Relaxed structures: Ba3Au2Zn2As4

One point defect at a time was put into Ba3Au2Zn2As4: As vacancy (3-fold site); Ba vacancy (next to 6 As and 6 Au). The perfect cell has 33 atoms. Its lattice was held, and the atoms relaxed.

A neutral As vacancy (3-fold site) in Ba3Au2Zn2As4 (P-3m1), 33-atom cell, spin-polarized, relaxed in r2SCAN (VASP):
{"group": "P31m", "cell": {"a": 7.755, "c": 16.656}, "sites": [["As", "1a", 0, 0, 0.5962], ["As", "2b", "1/3", "2/3", 0.1391], ["As", "2b", "1/3", "2/3", 0.5961], ["As", "3c", 0, 0.333, 0.4023], ["As", "3c", 0, 0.333, 0.8625], ["Au", "1a", 0, 0, 0.8624], ["Au", "2b", "1/3", "2/3", 0.861], ["Au", "3c", 0, 0.3185, 0.1398], ["Ba", "3c", 0, 0.664, 0.2771], ["Ba", "3c", 0, 0.6647, 0.0034], ["Ba", "3c", 0, 0.6666, 0.7203], ["Zn", "1a", 0, 0, 0.4427], ["Zn", "2b", "1/3", "2/3", 0.4427], ["Zn", "3c", 0, 0.3334, 0.5553]]}

A neutral As vacancy (3-fold site) in Ba3Au2Zn2As4 (P-3m1), 33-atom cell, spin-polarized, relaxed in PBEsol (GPAW):
{"group": "P31m", "cell": {"a": 7.705, "c": 16.463}, "sites": [["As", "1a", 0, 0, 0.5963], ["As", "2b", "1/3", "2/3", 0.1393], ["As", "2b", "1/3", "2/3", 0.5965], ["As", "3c", 0, 0.333, 0.4017], ["As", "3c", 0, 0.333, 0.8625], ["Au", "1a", 0, 0, 0.8617], ["Au", "2b", "1/3", "2/3", 0.8604], ["Au", "3c", 0, 0.3174, 0.1407], ["Ba", "3c", 0, 0.6636, 0.2775], ["Ba", "3c", 0, 0.6646, 0.0036], ["Ba", "3c", 0, 0.6667, 0.72], ["Zn", "1a", 0, 0, 0.4411], ["Zn", "2b", "1/3", "2/3", 0.4413], ["Zn", "3c", 0, 0.3334, 0.5563]]}

A neutral Ba vacancy (next to 6 As and 6 Au) in Ba3Au2Zn2As4 (P-3m1), 33-atom cell, relaxed in r2SCAN (VASP):
{"group": "P-31m", "cell": {"a": 7.755, "c": 16.656}, "sites": [["As", "6k", 0, 0.3332, 0.5957], ["As", "6k", 0, 0.3343, 0.1422], ["Au", "6k", 0, 0.3297, 0.8613], ["Ba", "2c", "1/3", "2/3", 0], ["Ba", "2e", 0, 0, 0.278], ["Ba", "4h", "1/3", "2/3", 0.2798], ["Zn", "6k", 0, 0.3332, 0.4436]]}

A neutral Ba vacancy (next to 6 As and 6 Au) in Ba3Au2Zn2As4 (P-3m1), 33-atom cell, relaxed in PBEsol (GPAW):
{"group": "P-31m", "cell": {"a": 7.705, "c": 16.463}, "sites": [["As", "6k", 0, 0.3332, 0.5958], ["As", "6k", 0, 0.334, 0.1427], ["Au", "6k", 0, 0.3306, 0.8611], ["Ba", "2c", "1/3", "2/3", 0], ["Ba", "2e", 0, 0, 0.2783], ["Ba", "4h", "1/3", "2/3", 0.2802], ["Zn", "6k", 0, 0.3332, 0.4422]]}
